Relaxed point defects in LiSiGaTeSe3 (P1)

Each is one defect in a periodic cell, named by the atoms that it adds and removes. Nearby atoms may have rearranged, and its site needn't be the most stable one. Unless it was free, the lattice is the bulk crystal's, which may come from another functional.

Se in place of one Ga atom (Ga6Li7Se22Si7Te7, charge +2, atomic moments summing to 0.6 μB), loosely relaxed in r2SCAN+rVV10:
49
Lattice="-3.1895 -8.6648 5.1828 -9.0647 2.8791 5.186 -5.6231 0.0297 -10.3647" pbc="T T T"
Se -7.138 -4.388 -6.51
Se -4.417 -1.084 -6.505
Se -10.253 -1.121 -6.416
Li -8.8 -2.881 -5.256
Si -11.615 0.169 -5.102
Si -5.701 0.181 -5.087
Li -8.705 -8.554 -5.04
Se -10.316 -4.214 -3.715
Te -7.063 -1.395 -3.71
Te -13.068 -1.317 -3.692
Se -10.352 1.463 -3.682
Te -6.92 -7.036 -3.514
Ga -14.862 0.162 -2.494
Ga -8.809 -5.592 -2.403
Ga -8.8 0.059 -2.444
Ga -3.028 0.277 -2.26
Se -10.225 -7.15 -1.182
Se -10.134 -1.572 -1.233
Se -4.358 -1.417 -1.188
Se -7.288 1.564 -1.18
Se -7.404 -4.057 -1.133
Se -13.337 -3.921 -1.132
Li -12.062 -0.148 -0.461
Li -5.955 -5.886 -0.015
Li -11.981 -5.748 0.082
Si -8.739 -2.742 0.141
Si -14.791 -2.628 0.083
Si -2.918 -2.6 0.113
Li -5.915 -0.017 0.246
Se -13.665 -1.034 1.276
Te -10.503 1.598 1.347
Se -7.667 -7.103 1.477
Te -4.209 -4.266 1.451
Se -1.657 -1.275 1.463
Se -7.59 -1.385 1.569
Te -10.178 -4.209 1.674
Se -11.851 -2.378 2.61
Ga -5.972 -2.772 2.744
Se -7.305 -4.401 3.948
Se -10.439 -0.724 3.85
Se -4.625 -6.95 3.998
Se -7.307 1.505 3.966
Se -13.678 -5.276 4.533
Li -9.112 -2.911 5.035
Si -5.947 -5.611 5.328
Si -11.679 -5.835 5.408
Se -10.698 -4.276 6.684
Te -7.35 -7.073 6.793
Ga -9.057 -5.557 8.01

Se in place of one Si atom (Ga7Li7Se22Si6Te7, charge +2), loosely relaxed in r2SCAN+rVV10:
49
Lattice="-3.1895 -8.6648 5.1828 -9.0647 2.8791 5.186 -5.6231 0.0297 -10.3647" pbc="T T T"
Se -7.684 -4.114 -6.994
Se -4.547 -1.013 -6.485
Se -10.242 -1.044 -6.247
Li -8.857 -2.816 -5.111
Si -11.649 0.224 -4.964
Si -5.824 0.229 -5.002
Se -10.313 -4.335 -3.69
Te -7.07 -1.409 -3.596
Se -10.387 1.523 -3.569
Te -13.104 -1.234 -3.503
Te -7.027 -7.427 -3.242
Ga -15.024 0.336 -2.671
Ga -2.862 0.138 -2.541
Ga -8.832 0.094 -2.367
Ga -8.881 -5.733 -2.299
Se -4.206 -1.609 -1.415
Se -13.393 -4.11 -1.177
Se -10.143 -1.572 -1.191
Se -10.401 -7.187 -1.101
Se -7.424 -4.132 -1.137
Li -17.704 -5.541 -0.158
Li -11.955 -0.025 -0.204
Si -2.671 -2.561 -0.051
Li -5.875 -0.038 -0.141
Li -6.045 -5.949 0.059
Se -14.834 -2.781 0.21
Si -8.74 -2.764 0.158
Li -11.981 -5.709 0.251
Se -1.572 -1.035 1.186
Se -7.421 -1.365 1.413
Te -10.216 1.501 1.428
Se -7.694 -7.139 1.53
Te -10.138 -4.215 1.639
Te -3.974 -4.016 1.645
Se -13.487 -1.347 1.586
Ga -11.841 -2.682 2.837
Ga -5.988 -2.617 2.894
Se -4.676 -6.891 3.84
Se -10.604 -6.96 3.955
Se -13.219 -4.264 4.045
Se -7.304 -4.328 3.965
Se -10.396 -1.12 4.003
Se -7.367 1.37 3.974
Si -11.914 -5.657 5.295
Si -5.968 -5.648 5.275
Li -9.04 -2.937 5.276
Te -7.395 -7.157 6.68
Se -10.675 -4.328 6.679
Ga -9.174 -5.737 7.929

Se in place of one Si atom (Ga7Li7Se22Si6Te7, charge +1, atomic moments summing to 0.6 μB), relaxed in r2SCAN+rVV10:
49
Lattice="-3.1895 -8.6648 5.1828 -9.0647 2.8791 5.186 -5.6231 0.0297 -10.3647" pbc="T T T"
Se -7.484 -4.246 -6.802
Se -4.462 -1.097 -6.418
Se -10.255 -1.084 -6.284
Li -8.825 -2.847 -5.134
Si -11.643 0.203 -4.996
Si -5.75 0.19 -5.018
Se -10.382 -4.29 -3.696
Te -7.086 -1.373 -3.595
Se -10.396 1.554 -3.636
Te -13.06 -1.278 -3.541
Te -7.06 -7.241 -3.433
Ga -14.945 0.243 -2.536
Ga -2.848 0.15 -2.515
Ga -8.894 -5.665 -2.353
Ga -8.863 0.134 -2.407
Se -13.343 -4.176 -1.321
Se -4.175 -1.556 -1.337
Se -10.179 -1.51 -1.195
Se -10.314 -7.215 -1.14
Se -7.475 -4.089 -1.137
Li -11.973 0.001 -0.057
Li -5.942 -0.049 -0.142
Li -6.001 -5.838 0.075
Li -11.968 -5.737 0.138
Se -14.755 -2.685 0.146
Si -2.714 -2.609 0.058
Si -8.792 -2.727 0.153
Se -1.558 -1.136 1.324
Se -7.469 -1.363 1.437
Se -7.654 -7.134 1.508
Te -10.191 1.515 1.462
Te -10.214 -4.183 1.604
Te -4.058 -4.104 1.624
Se -13.498 -1.203 1.716
Ga -5.981 -2.673 2.83
Ga -11.888 -2.634 2.847
Se -10.633 -6.945 3.941
Se -4.661 -6.905 3.885
Se -7.33 -4.35 3.944
Se -13.261 -4.273 4.015
Se -7.356 1.361 3.951
Se -10.427 -1.121 4.055
Si -5.993 -5.652 5.27
Si -11.938 -5.635 5.28
Li -9.043 -2.938 5.266
Te -7.397 -7.211 6.64
Se -10.677 -4.326 6.654
Ga -9.164 -5.756 7.883
Li -12.138 -5.662 10.242

Te in place of one Li atom (Ga7Li6Se21Si7Te8, charge +1), loosely relaxed in r2SCAN+rVV10:
49
Lattice="-3.1895 -8.6648 5.1828 -9.0647 2.8791 5.186 -5.6231 0.0297 -10.3647" pbc="T T T"
Se -7.069 -4.423 -6.417
Se -10.164 -1.243 -6.337
Se -4.329 -1.186 -6.3
Li -8.712 -2.949 -5.125
Si -11.477 0.037 -4.977
Si -5.695 0.138 -5.033
Se -10.425 -4.171 -3.655
Se -10.357 1.505 -3.655
Te -7.13 -7.17 -3.634
Te -7.071 -1.355 -3.569
Te -13.03 -1.337 -3.589
Ga -9.015 -5.643 -2.377
Ga -8.827 0.142 -2.358
Ga -14.809 0.165 -2.397
Ga -2.956 0.237 -2.418
Se -10.285 -7.324 -1.211
Se -7.532 -4.098 -1.244
Se -4.218 -1.415 -1.205
Se -13.403 -4.085 -1.14
Se -10.2 -1.432 -1.118
Li -6.033 -5.785 -0.038
Li -5.95 0.023 0.017
Li -11.939 -5.825 0.066
Si -8.82 -2.755 0.128
Si -14.745 -2.732 0.104
Si -2.868 -2.697 0.148
Li -11.891 0.03 0.223
Se -7.648 -7.098 1.437
Te -4.31 -4.274 1.423
Se -7.529 -1.402 1.439
Se -13.6 -1.398 1.55
Te -10.223 -4.243 1.565
Se -1.796 -1.428 1.683
Te -10.062 1.719 1.703
Ga -5.976 -2.766 2.729
Ga -11.952 -2.712 2.761
Se -4.859 -6.59 3.814
Se -7.063 1.145 3.786
Se -13.327 -4.347 3.933
Se -10.598 -1.059 3.931
Se -10.623 -6.93 4.007
Se -7.444 -4.27 3.956
Li -9.06 -2.703 5.071
Si -11.907 -5.533 5.271
Si -6.13 -5.474 5.36
Se -10.556 -4.165 6.48
Te -7.366 -7.125 6.719
Ga -9.122 -5.584 7.849
Te -11.954 -5.513 9.718

Te in place of one Li atom (Ga7Li6Se21Si7Te8, charge +3), loosely relaxed in r2SCAN+rVV10:
49
Lattice="-3.1895 -8.6648 5.1828 -9.0647 2.8791 5.186 -5.6231 0.0297 -10.3647" pbc="T T T"
Se -7.031 -4.333 -6.488
Se -10.142 -1.181 -6.378
Se -4.256 -1.125 -6.285
Li -8.722 -2.916 -5.12
Si -5.729 0.158 -5.059
Si -11.409 0.078 -4.96
Te -7.175 -7.171 -3.704
Se -10.431 -4.178 -3.687
Te -12.946 -1.39 -3.66
Te -7.091 -1.324 -3.573
Se -10.359 1.558 -3.621
Ga -3.039 0.223 -2.548
Ga -9.021 -5.621 -2.373
Ga -14.558 0.126 -2.363
Ga -8.838 0.174 -2.326
Se -10.297 -7.364 -1.301
Se -4.286 -1.456 -1.323
Se -13.347 -4.073 -1.192
Se -7.539 -4.075 -1.238
Se -10.23 -1.415 -1.121
Si -2.887 -2.743 -0.097
Li -11.927 -5.875 0.023
Si -14.753 -2.757 0.005
Li -6.002 -0.01 -0.035
Li -5.998 -5.668 0.079
Si -8.87 -2.759 0.12
Li -11.998 -0.085 0.26
Se -1.5 -1.38 1.297
Se -7.716 -7.05 1.417
Se -7.574 -1.385 1.421
Te -10.232 -4.307 1.542
Te -4.14 -4.098 1.566
Se -13.711 -1.52 1.595
Te -10.169 1.605 1.694
Ga -12.025 -2.867 2.73
Ga -6.029 -2.674 2.747
Se -4.884 -6.663 3.781
Se -10.614 -1.203 3.849
Se -7.052 1.163 3.81
Se -7.451 -4.271 3.913
Se -10.633 -6.881 4.045
Se -13.394 -4.359 4.07
Li -9.181 -2.843 5.195
Si -6.13 -5.463 5.317
Si -11.965 -5.591 5.352
Te -7.377 -7.157 6.634
Se -10.732 -4.251 6.764
Ga -9.043 -5.61 7.838
Te -12.245 -5.835 9.861

Te in place of one Li atom (Ga7Li6Se21Si7Te8, charge -1), loosely relaxed in r2SCAN+rVV10:
49
Lattice="-3.1895 -8.6648 5.1828 -9.0647 2.8791 5.186 -5.6231 0.0297 -10.3647" pbc="T T T"
Se -6.773 -4.049 -6.631
Se -10.25 -1.293 -6.389
Li -8.695 -2.978 -5.328
Si -11.442 0.132 -5.093
Si -5.575 0.184 -5.097
Te -7.081 -6.968 -4.021
Se -10.349 -4.202 -3.758
Te -7.081 -1.321 -3.766
Se -10.223 1.567 -3.796
Te -12.679 -1.409 -3.598
Ga -8.782 -5.635 -2.596
Ga -14.272 0.358 -2.59
Ga -8.729 0.206 -2.45
Ga -2.932 0.181 -2.342
Se -10.092 -7.264 -1.33
Se -7.461 -4.055 -1.264
Se -4.429 -1.464 -1.324
Se -13.317 -3.919 -1.223
Se -10.089 -1.415 -1.229
Se -13.092 1.883 -1.091
Li -6.131 -5.9 -0.109
Li -11.843 -5.759 -0.144
Si -14.647 -2.503 0.008
Si -8.779 -2.74 0.088
Li -5.951 0.039 0.103
Li -11.762 0.051 0.08
Si -3.239 -2.749 0.162
Se -7.647 -7.102 1.524
Te -4.543 -4.411 1.502
Te -10.231 -4.199 1.516
Se -7.58 -1.382 1.484
Se -13.419 -1.25 1.478
Te -10.142 1.606 1.656
Se -2.524 -1.385 1.81
Ga -6.138 -2.825 2.789
Ga -11.964 -2.682 2.788
Se -13.333 -4.378 3.904
Se -7.123 1.34 3.866
Se -10.599 -6.891 4.058
Se -4.764 -6.919 4.078
Se -7.543 -4.316 4.064
Se -10.723 -1.059 4.119
Si -11.991 -5.571 5.334
Si -6.076 -5.561 5.306
Li -9.132 -2.686 5.368
Te -9.358 1.758 5.733
Se -10.786 -4.157 6.695
Te -7.463 -7.012 6.791
Ga -9.156 -5.452 7.94

Te in place of one Li atom (Ga7Li6Se21Si7Te8, charge -3), relaxed in r2SCAN+rVV10:
49
Lattice="-3.1895 -8.6648 5.1828 -9.0647 2.8791 5.186 -5.6231 0.0297 -10.3647" pbc="T T T"
Se -7.52 -1.585 -7.542
Se -10.362 -1.05 -6.357
Se -6.851 -4.585 -6.335
Li -8.712 -2.959 -5.6
Si -11.701 0.284 -5.097
Si -5.545 0.237 -4.978
Te -7.245 -1.257 -3.848
Te -7.231 -7.313 -3.69
Se -10.33 -4.116 -3.707
Se -10.393 1.59 -3.708
Te -13.072 -1.189 -3.619
Ga -8.738 -5.55 -2.545
Ga -8.852 0.197 -2.469
Ga -2.739 0.051 -2.213
Ga -14.624 0.19 -2.058
Se -4.589 -1.74 -1.822
Se -10.013 -7.097 -1.181
Se -13.299 -4.22 -1.236
Se -7.38 -4.006 -1.234
Se -10.169 -1.453 -1.239
Se -13.154 1.721 -0.873
Si -3.154 -2.555 -0.292
Li -5.839 -0.097 -0.281
Li -11.861 -5.868 0.019
Li -5.952 -5.772 0.069
Si -14.711 -3.074 0.143
Si -8.756 -2.706 0.052
Te -1.703 -0.568 0.145
Li -11.833 -0.098 0.29
Te -4.227 -4.079 1.417
Se -13.548 -1.602 1.449
Se -7.51 -1.301 1.36
Te -10.133 -4.243 1.486
Te -10.03 1.547 1.486
Se -7.471 -7.143 1.607
Ga -11.929 -2.81 2.734
Ga -6.024 -2.681 2.701
Se -4.494 -6.353 3.725
Se -10.569 -6.912 3.865
Se -13.302 -4.391 3.937
Se -10.684 -1.134 3.88
Se -7.405 -4.159 4.031
Se -7.36 1.551 3.953
Si -11.902 -5.635 5.237
Si -5.891 -5.466 5.179
Li -9.173 -2.69 5.215
Te -7.348 -7.132 6.518
Se -10.673 -4.235 6.565
Ga -9.113 -5.699 7.782

Te in place of one Li atom (Ga7Li6Se21Si7Te8, charge +2, atomic moments summing to 0.6 μB), loosely relaxed in r2SCAN+rVV10:
49
Lattice="-3.1895 -8.6648 5.1828 -9.0647 2.8791 5.186 -5.6231 0.0297 -10.3647" pbc="T T T"
Se -7.059 -4.393 -6.453
Se -10.157 -1.213 -6.366
Se -4.303 -1.172 -6.299
Li -8.724 -2.938 -5.129
Si -5.723 0.136 -5.061
Si -11.449 0.059 -4.978
Te -7.17 -7.182 -3.686
Se -10.433 -4.188 -3.679
Te -12.988 -1.355 -3.62
Te -7.089 -1.346 -3.576
Se -10.357 1.526 -3.646
Ga -3.027 0.211 -2.486
Ga -9.021 -5.646 -2.382
Ga -14.715 0.146 -2.402
Ga -8.84 0.147 -2.347
Se -10.304 -7.352 -1.265
Se -4.25 -1.461 -1.253
Se -13.372 -4.089 -1.179
Se -7.543 -4.098 -1.244
Se -10.223 -1.433 -1.124
Li -11.934 -5.854 0.038
Li -6.018 -5.727 0.03
Si -14.753 -2.761 0.047
Si -2.858 -2.727 0.044
Li -5.985 -0.014 -0.025
Si -8.853 -2.766 0.119
Li -11.963 -0.046 0.237
Se -7.699 -7.089 1.42
Se -7.557 -1.401 1.423
Te -10.237 -4.284 1.548
Te -4.233 -4.2 1.506
Se -1.633 -1.405 1.488
Se -13.662 -1.469 1.562
Te -10.123 1.663 1.699
Ga -11.993 -2.792 2.743
Ga -6.012 -2.723 2.739
Se -4.903 -6.63 3.773
Se -7.073 1.161 3.794
Se -7.464 -4.27 3.936
Se -10.604 -1.145 3.894
Se -10.635 -6.915 4.021
Se -13.367 -4.358 4
Li -9.119 -2.768 5.147
Si -11.941 -5.569 5.304
Si -6.143 -5.473 5.332
Se -10.636 -4.223 6.616
Te -7.368 -7.165 6.664
Ga -9.064 -5.625 7.83
Te -12.1 -5.627 9.721

Te in place of one Li atom (Ga7Li6Se21Si7Te8, charge -2, atomic moments summing to 0.6 μB), loosely relaxed in r2SCAN+rVV10:
49
Lattice="-3.1895 -8.6648 5.1828 -9.0647 2.8791 5.186 -5.6231 0.0297 -10.3647" pbc="T T T"
Se -6.794 -4.102 -6.618
Se -10.189 -1.382 -6.341
Li -8.663 -3.043 -5.269
Si -5.587 0.164 -5.121
Si -11.492 -0.064 -5.034
Te -7.105 -7.001 -4.046
Te -7.079 -1.329 -3.76
Se -10.292 1.449 -3.781
Se -10.345 -4.22 -3.726
Te -12.712 -1.57 -3.489
Ga -8.795 -5.67 -2.585
Ga -14.316 0.28 -2.642
Ga -8.73 0.193 -2.426
Ga -2.882 0.216 -2.35
Se -10.133 -7.273 -1.314
Se -7.477 -4.066 -1.267
Se -4.411 -1.389 -1.324
Se -10.083 -1.404 -1.177
Se -13.22 -3.862 -1.081
Se -13.141 1.836 -1.132
Li -6.101 -5.913 -0.179
Li -11.904 -5.802 -0.062
Si -14.629 -2.499 0.049
Si -8.754 -2.737 0.11
Li -11.761 0.086 0.123
Si -3.204 -2.677 0.153
Li -5.906 0.11 0.158
Te -4.504 -4.406 1.422
Se -7.613 -7.119 1.467
Te -10.22 -4.172 1.54
Se -7.536 -1.387 1.499
Se -13.456 -1.195 1.518
Te -10.08 1.699 1.607
Se -2.487 -1.317 1.797
Ga -6.073 -2.852 2.771
Ga -11.971 -2.631 2.778
Se -13.376 -4.386 3.746
Se -7.108 1.108 3.901
Se -10.592 -6.893 4.041
Se -7.5 -4.331 4.036
Se -4.751 -6.902 4.125
Se -10.714 -0.971 4.059
Si -11.984 -5.464 5.226
Li -9.08 -2.641 5.204
Si -6.108 -5.582 5.365
Te -9.296 1.684 5.636
Se -10.826 -3.979 6.444
Te -7.576 -6.876 6.898
Ga -9.37 -5.276 8.127

Te in place of one Ga atom (Ga6Li7Se21Si7Te8, charge +3), relaxed in r2SCAN+rVV10:
49
Lattice="-3.1895 -8.6648 5.1828 -9.0647 2.8791 5.186 -5.6231 0.0297 -10.3647" pbc="T T T"
Se -7.117 -4.355 -6.47
Se -4.413 -1.081 -6.481
Se -10.24 -1.109 -6.411
Li -8.806 -2.856 -5.224
Si -11.596 0.185 -5.097
Si -5.708 0.182 -5.07
Li -8.686 -8.527 -5.049
Se -10.321 -4.217 -3.715
Te -7.047 -1.403 -3.694
Te -13.037 -1.297 -3.664
Se -10.339 1.49 -3.679
Te -6.878 -7.017 -3.485
Ga -8.773 0.083 -2.468
Ga -14.847 0.176 -2.498
Ga -8.817 -5.586 -2.401
Ga -3.04 0.277 -2.253
Se -10.084 -1.587 -1.275
Se -10.216 -7.176 -1.208
Se -13.342 -3.94 -1.179
Se -4.363 -1.439 -1.201
Se -7.301 1.6 -1.191
Se -7.406 -4.089 -1.083
Li -11.993 -0.144 -0.644
Li -12.011 -5.8 -0.008
Si -14.781 -2.667 0.049
Li -5.989 -5.882 0.111
Si -8.701 -2.691 0.136
Si -2.929 -2.578 0.135
Li -5.921 -0.006 0.211
Se -13.519 -1.048 1.185
Te -10.531 1.615 1.303
Se -7.712 -7.099 1.517
Te -4.18 -4.255 1.489
Se -1.635 -1.267 1.45
Te -10.217 -4.197 1.601
Se -7.58 -1.352 1.58
Ga -5.966 -2.757 2.761
Te -12.115 -2.533 2.794
Se -10.492 -0.785 3.831
Se -7.303 -4.391 3.944
Se -4.631 -6.949 3.987
Se -7.313 1.499 3.977
Se -13.707 -5.241 4.546
Li -9.05 -2.922 5.118
Si -5.952 -5.616 5.324
Si -11.695 -5.829 5.418
Se -10.715 -4.27 6.693
Te -7.35 -7.092 6.782
Ga -9.075 -5.588 7.979

Te in place of one Ga atom (Ga6Li7Se21Si7Te8, charge +1), loosely relaxed in r2SCAN+rVV10:
49
Lattice="-3.1895 -8.6648 5.1828 -9.0647 2.8791 5.186 -5.6231 0.0297 -10.3647" pbc="T T T"
Se -7.252 -1.196 -8.796
Se -7.121 -4.306 -6.544
Se -10.249 -1.139 -6.407
Se -4.315 -1.057 -6.413
Li -8.809 -8.61 -5.157
Li -8.793 -2.871 -5.207
Si -11.592 0.167 -5.09
Si -5.657 0.2 -5.057
Se -10.395 -4.217 -3.726
Te -7.044 -1.358 -3.668
Se -10.328 1.497 -3.725
Te -7.067 -7.042 -3.65
Te -12.967 -1.285 -3.584
Ga -8.871 -5.588 -2.441
Ga -8.795 0.116 -2.449
Ga -14.761 0.236 -2.449
Ga -2.87 0.156 -2.413
Se -10.214 -7.168 -1.168
Se -13.452 -4.005 -1.246
Se -10.164 -1.52 -1.248
Se -4.18 -1.517 -1.221
Se -7.407 1.652 -1.179
Se -7.475 -4.076 -1.123
Li -11.842 0.077 -0.153
Li -5.979 -5.878 0.015
Li -12.03 -5.75 -0.027
Si -14.85 -2.683 -0.018
Li -5.915 -0.054 0.024
Si -8.778 -2.685 0.123
Si -2.767 -2.628 0.186
Se -13.64 -1.17 1.205
Se -7.617 -7.128 1.515
Te -4.226 -4.223 1.472
Se -7.564 -1.358 1.511
Te -10.239 -4.226 1.575
Te -10.215 1.448 1.618
Ga -5.996 -2.758 2.739
Te -12.091 -2.566 2.974
Se -4.661 -6.926 3.97
Se -13.513 -4.758 4.002
Se -7.364 -4.356 3.954
Se -7.342 1.417 3.974
Se -10.23 -0.923 4.2
Si -11.984 -5.785 5.337
Si -6.008 -5.625 5.286
Li -9.032 -2.953 5.33
Se -10.788 -4.316 6.626
Te -7.416 -7.116 6.721
Ga -9.202 -5.646 7.908

Te in place of one Ga atom (Ga6Li7Se21Si7Te8, charge +2, atomic moments summing to 0.7 μB), loosely relaxed in r2SCAN+rVV10:
49
Lattice="-3.1895 -8.6648 5.1828 -9.0647 2.8791 5.186 -5.6231 0.0297 -10.3647" pbc="T T T"
Se -7.248 -1.192 -8.815
Se -7.115 -4.285 -6.48
Se -10.256 -1.128 -6.402
Se -4.308 -1.072 -6.396
Li -8.822 -2.858 -5.175
Li -8.786 -8.585 -5.139
Si -11.609 0.171 -5.097
Si -5.661 0.19 -5.045
Se -10.408 -4.222 -3.711
Te -7.047 -1.366 -3.656
Se -10.367 1.497 -3.697
Te -7.052 -7.057 -3.614
Te -13.046 -1.285 -3.646
Ga -8.801 0.12 -2.45
Ga -8.879 -5.596 -2.438
Ga -14.777 0.248 -2.432
Ga -2.889 0.205 -2.381
Se -10.168 -1.529 -1.269
Se -10.213 -7.195 -1.175
Se -13.421 -3.987 -1.235
Se -4.187 -1.51 -1.243
Se -7.474 -4.082 -1.129
Li -11.882 0.003 -0.195
Li -12.042 -5.79 -0.029
Si -14.845 -2.711 0.005
Li -5.917 -0.064 0.022
Li -5.993 -5.848 0.06
Si -8.769 -2.681 0.104
Si -2.791 -2.606 0.182
Se -13.651 -1.179 1.262
Se -7.637 -7.114 1.52
Te -10.22 -4.248 1.548
Te -4.192 -4.216 1.492
Se -7.566 -1.357 1.503
Te -10.278 1.505 1.507
Ga -5.993 -2.753 2.74
Te -12.07 -2.607 2.904
Se -7.35 -4.376 3.929
Se -10.565 -7.01 3.986
Se -4.635 -6.917 3.97
Se -7.351 1.438 3.963
Se -13.471 -4.733 4.098
Se -10.275 -0.92 4.135
Si -6.001 -5.626 5.289
Li -9.051 -2.999 5.251
Si -11.876 -5.765 5.357
Te -7.401 -7.13 6.721
Se -10.748 -4.293 6.667
Ga -9.156 -5.647 7.924

Te in place of one Si atom (Ga7Li7Se21Si6Te8, charge +2), loosely relaxed in r2SCAN+rVV10:
49
Lattice="-3.1895 -8.6648 5.1828 -9.0647 2.8791 5.186 -5.6231 0.0297 -10.3647" pbc="T T T"
Se -7.712 -4.148 -7.008
Se -4.552 -1.085 -6.432
Se -10.252 -1.045 -6.252
Li -8.872 -2.816 -5.111
Si -11.655 0.224 -4.965
Si -5.819 0.194 -4.984
Se -10.323 -4.342 -3.689
Te -7.089 -1.417 -3.57
Se -10.41 1.537 -3.569
Te -13.098 -1.252 -3.514
Te -7.082 -7.431 -3.254
Ga -15.017 0.303 -2.645
Ga -2.845 0.156 -2.545
Ga -8.857 0.099 -2.378
Ga -8.909 -5.734 -2.276
Se -4.178 -1.56 -1.39
Se -13.343 -4.167 -1.261
Se -10.157 -1.571 -1.196
Se -10.399 -7.217 -1.084
Se -7.437 -4.141 -1.129
Li -17.73 -5.585 -0.153
Li -11.915 0.001 -0.166
Li -5.903 -0.03 -0.155
Si -2.671 -2.547 -0.029
Li -6.017 -5.92 0.1
Si -8.752 -2.76 0.155
Te -14.881 -2.688 0.156
Li -11.975 -5.718 0.26
Se -1.573 -1.046 1.24
Se -7.44 -1.354 1.406
Te -10.196 1.514 1.431
Se -7.692 -7.145 1.523
Te -10.134 -4.216 1.642
Te -4.03 -4.007 1.596
Se -13.401 -1.241 1.667
Ga -11.806 -2.667 2.859
Ga -5.999 -2.609 2.877
Se -4.652 -6.888 3.841
Se -10.624 -6.957 3.935
Se -7.296 -4.337 3.952
Se -13.219 -4.244 4.036
Se -10.381 -1.096 4.031
Se -7.351 1.376 3.96
Si -5.965 -5.661 5.268
Si -11.915 -5.643 5.28
Li -9.027 -2.944 5.258
Te -7.376 -7.211 6.649
Se -10.657 -4.325 6.657
Ga -9.156 -5.771 7.866

Li in place of one Se atom (Ga7Li8Se20Si7Te7, charge +1), loosely relaxed in r2SCAN+rVV10:
49
Lattice="-3.1895 -8.6648 5.1828 -9.0647 2.8791 5.186 -5.6231 0.0297 -10.3647" pbc="T T T"
Se -6.99 -1.114 -8.985
Se -7.07 -4.257 -6.513
Se -10.125 -1.05 -6.391
Se -4.278 -1.14 -6.319
Li -8.806 -2.914 -5.179
Si -11.538 0.217 -5.099
Si -5.628 0.027 -4.893
Se -10.337 -4.281 -3.675
Te -12.983 -1.318 -3.742
Se -10.369 1.553 -3.658
Te -7.034 -7.062 -3.611
Te -7.169 -1.45 -3.532
Ga -14.692 0.218 -2.509
Ga -8.909 -5.742 -2.356
Ga -8.891 0.152 -2.354
Ga -2.719 -0.206 -2.022
Li -5.651 -3.079 -1.777
Se -13.388 -3.963 -1.178
Se -10.202 -1.559 -1.216
Se -10.195 -7.322 -1.003
Se -7.615 -4.336 -0.812
Si -2.615 -2.111 -0.276
Li -17.669 -5.607 -0.139
Li -11.803 0.041 0.003
Li -11.928 -5.718 0.121
Si -14.822 -2.653 0.054
Li -6.185 0.303 0.161
Si -8.888 -2.717 0.253
Li -5.987 -5.986 0.704
Te -4.328 -3.567 0.881
Se -13.473 -1.309 1.4
Se -7.65 -1.263 1.512
Te -10.066 1.525 1.541
Te -10.264 -4.186 1.742
Se -7.621 -7.542 1.914
Ga -5.922 -2.52 2.659
Ga -12.042 -2.649 2.858
Se -4.559 -6.892 3.793
Se -7.144 -4.299 3.802
Se -10.579 -0.973 3.834
Se -10.721 -6.843 3.941
Se -7.215 1.449 3.865
Se -13.423 -4.199 4.13
Li -9.047 -2.843 4.931
Si -5.86 -5.611 5.18
Si -11.996 -5.512 5.328
Te -7.293 -7.105 6.615
Se -10.586 -4.184 6.551
Ga -9.061 -5.573 7.845

Li in place of one Se atom (Ga7Li8Se20Si7Te7, charge +3), loosely relaxed in r2SCAN+rVV10:
49
Lattice="-3.1895 -8.6648 5.1828 -9.0647 2.8791 5.186 -5.6231 0.0297 -10.3647" pbc="T T T"
Se -7.21 -1.408 -8.74
Se -6.965 -4.249 -6.379
Se -10.173 -1.109 -6.417
Li -8.748 -2.849 -5.145
Si -11.516 0.2 -5.068
Si -5.607 0.181 -5.047
Se -10.415 -4.121 -3.69
Te -12.928 -1.321 -3.671
Se -10.315 1.569 -3.694
Te -7.08 -7.065 -3.58
Te -7.044 -1.288 -3.592
Ga -8.978 -5.63 -2.505
Ga -8.838 0.204 -2.356
Ga -14.538 0.179 -2.323
Li -5.545 -2.885 -1.894
Se -10.208 -7.311 -1.231
Se -13.342 -3.966 -1.154
Se -10.234 -1.42 -1.212
Se -7.672 -4.072 -1.12
Se -13.228 1.811 -1.11
Li -6.321 -6.072 -0.386
Li -11.924 -5.79 -0.016
Si -14.746 -2.713 0.137
Li -11.815 0.064 0.095
Si -8.956 -2.675 0.19
Si -2.456 -3.164 0.547
Li -6.236 0.311 0.465
Te -4.745 -3.774 0.84
Se -13.387 -1.39 1.509
Se -7.684 -7.009 1.553
Te -10.231 -4.298 1.589
Se -7.778 -1.293 1.586
Te -10.165 1.61 1.698
Ga -5.633 -7.859 2.314
Ga -11.953 -2.85 2.833
Ga -6.106 -2.558 2.81
Se -7.327 -4.355 3.845
Se -4.423 -6.659 3.946
Se -7.214 1.436 3.928
Se -10.582 -6.915 4.025
Se -10.491 -1.197 4.007
Se -13.295 -4.41 4.087
Li -9.033 2.835 5.129
Si -5.941 -5.497 5.237
Li -8.984 -2.983 5.201
Si -11.869 -5.627 5.387
Te -7.247 -7.098 6.661
Se -10.625 -4.242 6.697
Ga -9.026 -5.601 7.941
